Relaxed structures from a DFT study of interstitial H near the interface of amorphous HfO2 on amorphous In3GaZn2O8

They can include metastable forms and reference structures, such as a clean host or a free molecule. Learned potentials proposed many of the starting structures, and made any amorphous part.

A periodic cell (Ga20HHf80In60O320Zn40, charge +1), relaxed in HSE06:
521
Lattice="11 11 0 -11 11 0 0 0 26.6804" pbc="T T T"
In 1.67 9.248 0.208
O 4.31 5.758 0.309
O 4.314 16.764 0.336
In 1.693 20.237 0.296
O -5.948 11.023 0.534
O 4.983 11.039 0.531
O -7.551 8.275 0.712
O 3.435 8.285 0.692
Ga 0.817 15.054 0.732
Ga 0.796 4.09 0.778
O -0.52 5.403 0.926
In -1.377 12.8 0.926
O -0.502 16.378 0.904
In -1.389 1.819 0.964
O 0.381 7.787 1.083
Zn -5.93 12.884 1.123
Zn 5.042 12.894 1.106
O 0.388 18.773 1.125
Zn 6.882 7.403 1.415
O -3.992 16.309 1.423
O -3.992 5.294 1.451
Zn -4.115 7.372 1.464
O -3.573 9.702 1.493
O 7.419 9.655 1.452
O -2.161 18.344 1.549
O -2.167 7.362 1.561
In -1.408 9.408 1.775
In -1.41 20.384 1.794
O 0.575 2.588 1.919
In 4.806 9.517 1.942
O 0.675 10.215 1.865
In 1.89 11.938 1.91
O 0.577 13.569 1.886
O 0.672 21.209 1.91
O 1.912 5.069 1.988
In -6.159 9.503 1.954
In -9.13 11.941 1.971
O 1.921 16.043 1.959
In 3.633 6.524 2.087
In 3.644 17.512 2.116
Zn 7.189 11.399 2.281
In -2.121 16.272 2.339
In -2.118 5.273 2.362
Ga 0.706 6.478 2.391
Zn -3.793 11.413 2.375
O -7.457 13.146 2.438
O 3.539 13.155 2.43
Ga 0.718 17.438 2.397
O -1.773 11.427 2.478
O 9.209 11.402 2.484
O -4.569 13.289 2.532
O 6.43 13.28 2.508
Zn -5.072 15.138 2.456
Zn 5.926 15.126 2.493
O 5.349 7.629 2.739
O -1.843 3.209 2.779
O -5.648 7.618 2.783
O -1.838 14.216 2.765
O -7.909 10.393 2.918
O 3.083 10.418 2.917
O 2.095 7.377 3.243
Zn 3.011 3.819 3.275
Zn 3.001 14.81 3.278
O 2.097 18.343 3.265
O 4.585 5.045 3.439
O 5.746 10.697 3.533
O 4.581 16.032 3.467
O -5.262 10.691 3.564
O -0.529 16.968 3.649
O -0.527 5.999 3.655
In 1.498 9.263 3.679
In 1.509 20.235 3.702
Zn 4.192 11.843 3.838
O -0.768 9.113 3.873
Zn -6.816 11.832 3.85
O -0.768 20.091 3.885
In -0.008 3.344 4.007
Zn 7.752 13.427 3.97
Zn -3.231 13.465 3.98
In -0.017 14.356 3.992
O -3.121 5.633 4.247
O -3.126 16.627 4.235
O 0.646 1.268 4.301
O 0.639 12.291 4.306
In -1.08 11.129 4.521
In 9.918 11.11 4.521
In -5.259 6.585 4.681
In 5.737 6.587 4.654
In -1.789 7.404 4.671
In -1.794 18.384 4.669
O 1.838 3.976 4.768
O 1.825 14.989 4.763
O -3.747 8.102 4.878
O 7.249 8.102 4.852
O -3.018 11.682 4.936
O 7.985 11.674 4.946
In -4.398 9.938 5.338
In 6.604 9.94 5.315
O -7.559 12.304 5.511
O 3.451 12.323 5.498
O -1.202 3.679 5.644
O -1.215 14.68 5.636
O 3.801 6.907 5.665
O -9.182 9.291 5.749
O 1.818 9.3 5.73
O -3.946 14.103 5.692
O 7.06 14.097 5.682
O 3.804 17.906 5.683
Ga -2.915 4.656 5.854
Ga -2.924 15.664 5.855
In 2.587 5.256 6.219
In 1.509 12.121 6.245
In 2.586 16.253 6.222
O -6.287 9.705 6.339
O 4.712 9.712 6.311
In -9.497 12.106 6.257
O -4.697 16.528 6.348
O -4.692 5.515 6.361
Ga -7.676 8.466 6.525
Ga 3.322 8.472 6.502
O -0.371 11.023 6.525
O 10.623 11.019 6.529
O -1.124 18.908 6.549
O -1.114 7.915 6.552
Ga -6.767 11.404 6.922
Ga 4.237 11.409 6.902
Zn -5.504 14.601 6.878
Zn 5.501 14.598 6.877
Zn 0.299 9.165 6.973
In -3.393 12.43 6.955
In 7.61 12.424 6.953
Zn 0.286 20.158 6.98
O -3.582 10.367 7.21
O 7.409 10.36 7.203
O -5.454 12.573 7.4
O 5.55 12.573 7.396
O 3.824 4.263 7.498
O -2.193 5.3 7.457
O 1.011 5.499 7.488
O 3.825 15.259 7.498
O -2.197 16.299 7.457
O 1.011 16.501 7.491
In -0.434 3.96 7.666
In -0.435 14.961 7.656
O 0.834 2.233 7.926
Ga -1.849 7.031 7.944
O -8.286 11.28 7.924
O 2.72 11.285 7.906
O 0.84 13.242 7.916
Ga -1.855 18.028 7.946
O -1.935 2.302 8.072
O -1.931 13.305 8.068
Zn -4.62 6.047 8.181
O 2.808 8.108 8.239
Zn -4.645 17.058 8.167
O 2.808 19.103 8.259
In -0.703 11.572 8.561
In 10.29 11.571 8.572
O -3.458 7.547 8.746
O 7.536 7.547 8.745
O -4.672 15.086 8.81
O 6.334 15.081 8.813
O 0.471 9.757 8.862
O 0.464 20.758 8.866
Zn 1.474 6.714 8.974
Zn 1.473 17.712 8.982
In -3.975 9.65 9.09
In 7.025 9.653 9.087
O -0.589 7.01 9.293
Zn 2.136 12.926 9.347
O -0.591 18.014 9.29
Zn -5.584 12.32 9.414
Zn 5.416 12.314 9.406
Zn -8.867 12.917 9.356
In 4.302 4.463 9.543
In -8.401 9.775 9.535
In 2.614 9.783 9.519
In 4.306 15.469 9.54
O -5.996 10.388 9.582
O 5.007 10.383 9.583
O -1.969 10.035 9.735
O 9.028 10.037 9.741
O -3.717 12.261 9.723
O 7.282 12.254 9.732
In -2.982 14.362 9.745
In -2.983 3.351 9.753
O -0.969 4.226 9.794
O -5.721 6.413 9.843
O 5.266 6.419 9.829
O -0.964 15.232 9.788
O -7.021 13.453 9.893
O 3.989 13.458 9.885
O 2.661 5.652 10.252
Ga -0.497 8.795 10.256
O 2.669 16.662 10.259
Ga -0.501 19.793 10.264
O -0.585 1.19 10.527
O -0.572 12.19 10.512
O 1.331 8.031 10.709
O 2.323 11.444 10.734
O 1.321 19.038 10.717
Ga -1.197 5.896 10.782
O -8.684 11.437 10.757
Ga -1.193 16.899 10.779
In -3.988 7.048 10.997
In 7.007 7.048 10.979
In 3.776 7.184 11.126
In 3.796 18.18 11.14
O 1.65 2.953 11.2
O -2.987 5.26 11.175
O -4.371 9.059 11.153
O 6.645 9.065 11.158
In -2.479 11.582 11.235
O 1.661 13.965 11.186
O -2.984 16.265 11.164
O -1.832 7.656 11.329
In 8.508 11.573 11.252
O -1.832 18.657 11.33
Ga -5.845 10.122 11.535
Ga 5.165 10.123 11.544
In -0.39 3.023 11.576
O -7.437 9.139 11.564
O 3.568 9.144 11.562
In -0.38 14.025 11.558
O -2.482 2.697 11.778
Zn -10.254 11.38 11.84
Zn 0.763 11.38 11.832
O -2.476 13.702 11.763
In -7.442 12.911 11.929
In 3.578 12.917 11.913
O 4.047 4.057 12.114
In 2.036 4.781 12.106
O -0.19 9.684 12.086
O 4.057 15.068 12.119
In 2.047 15.783 12.108
O -0.195 20.686 12.097
O -0.123 5.226 12.174
O -5.575 11.874 12.224
O 5.435 11.875 12.233
O -0.109 16.232 12.168
O 5.409 6.749 12.541
O -5.58 6.756 12.569
In 1.335 8.322 12.783
In 1.345 19.34 12.79
Zn -2.941 4.206 12.911
Zn -2.93 15.21 12.901
O -2.951 10.686 12.998
O 8.072 10.695 13.036
In -1.871 8.798 13.079
O -0.139 12.53 13.144
In -1.87 19.79 13.086
O -0.143 1.519 13.171
O 2.6 6.591 13.178
O 2.617 17.611 13.189
Ga 4.983 5.095 13.26
Ga 4.998 16.093 13.275
O -8.339 12.018 13.609
O 2.652 12.011 13.559
O 5.23 9.848 13.675
O -5.789 9.858 13.691
O -4.583 15.124 13.802
O 6.409 15.093 13.82
O -0.288 7.497 13.864
O -0.278 18.501 13.861
O 1.255 3.953 13.965
Zn 5.887 8.039 13.98
Zn -5.114 8.057 14.022
O 1.274 14.957 13.967
O -3.255 7.754 14.108
O -3.253 18.743 14.114
Hf -4.627 11.417 14.182
Hf 6.393 11.402 14.22
Zn 3.404 10.367 14.307
O -1.8 4.623 14.427
Hf -0.015 5.591 14.377
Zn -7.6 10.375 14.384
O -1.772 15.6 14.41
Hf 0 16.594 14.364
Hf 1.217 2.058 14.685
O -8.758 8.789 14.692
O 2.255 8.765 14.662
Zn -1.167 11.743 14.675
Zn 9.819 11.761 14.712
Hf 1.233 13.045 14.668
O 4.331 5.299 15.002
O 4.35 16.317 15.015
O -5.763 12.947 15.084
O 5.251 12.922 15.118
Hf 3.155 6.991 15.349
O -2.896 11.478 15.335
Hf 3.182 18.005 15.33
O -10.457 11 15.432
O 0.537 10.959 15.36
O 8.114 11.458 15.406
Zn -2.702 6.707 15.559
Zn -2.695 17.724 15.588
O -0.534 2.47 15.669
O -6.091 8.023 15.724
O 4.919 7.965 15.682
O -0.514 13.441 15.652
O 1.498 5.923 15.832
Hf -5.151 14.928 15.765
Hf 5.846 14.889 15.788
O 1.518 16.969 15.826
O 5.903 10.747 16.188
O -5.093 10.79 16.207
O -8.507 13.376 16.248
O 2.499 13.372 16.223
O -0.969 16.954 16.244
O -0.98 5.962 16.269
O 3.168 10.71 16.266
Hf -1.732 3.884 16.445
O -4.016 5.449 16.396
O -7.802 10.683 16.385
O -3.485 13.831 16.358
O 7.507 13.811 16.413
Hf -1.7 14.86 16.42
O -4.047 16.475 16.408
Hf 1.417 9.738 16.628
Hf -9.616 9.748 16.68
Hf 4.377 12.193 16.85
Hf -6.633 12.263 16.817
O 7.682 7.938 17.088
O -3.357 7.967 17.06
Hf 5.846 8.918 17.207
O 2.532 7.823 17.287
O -0.155 8.297 17.346
Hf -5.145 8.983 17.279
Hf -3.176 11.935 17.251
Hf 7.826 11.913 17.339
O 2.552 18.851 17.318
O -6.304 14.427 17.358
O 4.652 14.425 17.354
O -0.166 19.291 17.384
O 0.147 4.118 17.613
O -1.475 10.706 17.575
O 0.206 15.144 17.574
Hf 0.631 17.39 17.64
Hf 0.665 6.411 17.656
O 9.534 10.683 17.687
Hf 2.014 3.307 17.932
Hf 2.113 14.348 17.89
O -2.349 4.657 18.234
O -1.704 13.11 18.177
O -2.315 15.677 18.196
O -1.735 2.064 18.288
Hf -1.906 8.825 18.26
O -5.033 12.305 18.287
O 5.974 12.274 18.321
Hf -3.9 6.028 18.357
O -5.685 7.363 18.413
O 1.346 10.7 18.421
Hf -3.888 17.017 18.376
Hf -1.922 19.816 18.37
O 5.345 7.373 18.451
O 4.525 9.887 18.522
O 7.261 10.029 18.532
O -3.696 10.098 18.515
O -9.612 10.619 18.517
O 2.19 5.18 18.719
O -7.603 12.891 18.694
O 3.405 12.882 18.671
O 2.215 16.24 18.705
O -6.303 9.825 18.842
O 0.915 2.108 19.106
Hf -0.434 11.617 19.114
O 0.958 13.175 19.078
Hf -7.48 8.07 19.221
Hf -0.453 0.545 19.261
O 6.015 15.812 19.348
Hf 3.62 8.148 19.376
Hf -5.769 13.986 19.433
Hf -0.899 14.7 19.411
O -4.883 15.727 19.407
Hf -0.936 3.668 19.45
O -0.313 5.88 19.514
O -2.625 7.235 19.488
Hf 5.273 13.993 19.455
O -0.301 16.872 19.516
O -2.622 18.183 19.511
O 1.488 7.739 19.759
O 1.475 18.733 19.763
O -0.96 9.564 19.906
Hf 5.916 10.687 20.041
O -0.938 20.498 20.024
Hf -4.837 10.973 20.103
Hf -8.387 11.602 20.099
Hf 2.531 11.669 20.073
O -4.192 13.188 20.511
O 6.849 13.437 20.524
Hf 1.524 5.795 20.639
O 3.631 6.561 20.635
H -2.16 10.383 20.61
O -1.114 12.968 20.628
Hf 1.537 16.786 20.639
O 3.675 17.64 20.629
O -1.101 1.894 20.739
O -2.265 4.494 20.747
O 2.711 9.708 20.735
O 4.538 12.034 20.723
O -2.276 15.463 20.723
O -8.023 9.605 20.768
O -6.449 12.043 20.76
O 5.067 9.037 20.91
O 0.648 11.195 20.943
O 0.515 3.987 21.023
O -2.962 10.777 21.035
O -10.226 11.132 21.015
O 0.523 15.006 21.018
Hf -1.716 6.354 21.147
O 4.289 14.694 21.128
Hf 0.672 9.091 21.198
O -6.641 14.697 21.153
Hf -1.682 17.32 21.16
Hf 0.772 20.058 21.237
O 7.341 10.625 21.39
O -5.12 9.678 21.735
O 2.312 12.915 21.694
O -8.663 12.95 21.664
O 0.083 6.989 21.881
Hf -3.548 14.443 21.932
O 0.127 17.982 21.893
Hf 0.334 13.129 22.038
Hf 7.495 14.483 22.019
Hf 0.383 2.148 22.087
O -3.022 7.589 22.123
O -2.937 18.602 22.093
Hf 4.406 5.526 22.227
Hf 4.391 16.502 22.206
O -4.602 5.18 22.411
O -4.573 16.188 22.392
O 2.26 5.667 22.525
O 2.284 16.659 22.519
Hf 3.876 9.151 22.587
Hf -6.979 9.207 22.677
O -0.989 9.39 22.714
Hf -3.146 9.495 22.668
Hf 8.241 9.513 22.664
Hf -6.883 13.197 22.686
Hf 4.154 13.151 22.652
O 1.911 8.597 22.821
O 2.019 19.576 22.844
O -0.739 20.401 22.804
O -2.155 5.351 23.073
O 4.21 11.034 23.109
O -2.111 16.378 23.063
O -6.177 7.354 23.237
O -6.997 11.133 23.192
O -4.839 13.335 23.215
O -2.186 13.634 23.24
O -2.127 2.616 23.305
O 4.771 7.381 23.256
O 6.183 13.346 23.258
O 4.028 4.092 23.625
O 4.036 15.056 23.625
O 0.629 0.693 23.736
O 0.538 11.647 23.658
O 0.41 3.259 23.819
Hf -3.76 6.54 23.823
Hf 1.325 6.875 23.826
O 0.378 14.219 23.781
Hf -3.713 17.574 23.8
Hf 1.368 17.89 23.825
O -2.525 10.893 24.189
O 8.627 10.902 24.249
O 7.307 8.628 24.258
O -3.839 8.58 24.353
O 3.176 12.807 24.526
Hf -1.293 15.217 24.538
Hf -1.316 4.223 24.573
Hf -0.608 10.219 24.572
Hf -3.511 12.716 24.672
Hf 7.523 12.688 24.68
O -7.787 12.953 24.65
Hf -0.47 21.259 24.696
O -7.162 9.221 24.831
O 3.72 9.205 24.834
O -0.079 5.912 24.909
O -4.925 11.215 24.927
O 6.129 11.171 24.946
O -0.05 16.909 24.899
O -5.255 5.801 25.036
O 5.763 5.825 24.993
O 2.786 6.316 25.037
O 2.827 17.324 25.038
O 0.516 8.513 25.193
Hf 1.123 12.859 25.225
O 0.61 19.515 25.245
Hf 1.139 1.94 25.284
Hf 4.112 11.118 25.258
Hf -6.92 11.174 25.299
O -2.996 3.494 25.497
O -2.586 6.186 25.484
O -2.979 14.518 25.467
O -2.567 17.227 25.471
Hf 3.819 4.306 25.602
Hf -6.493 7.395 25.615
Hf 4.47 7.388 25.58
Hf 3.819 15.341 25.594
Hf -3.766 9.92 26.115
Hf 7.307 9.874 26.06
O -0.225 11.541 26.108
O -0.17 0.588 26.197
O -0.438 3.133 26.219
O -1.772 9.146 26.18
O -0.425 14.104 26.184
O 2.129 14.496 26.236
O -1.686 20.144 26.209
O 2.117 3.549 26.305
Zn -4.276 4.651 26.34
Hf -1.007 7.125 26.349
Zn -4.262 15.69 26.302
O -5.737 14.179 26.396
O 5.231 14.177 26.381
Hf -0.965 18.101 26.356
O 6.022 8.313 26.54
O -8.646 11.294 26.523
O 2.33 11.3 26.471
O 7.939 11.95 26.631
O -3.076 11.97 26.601
O -5.006 8.325 26.665
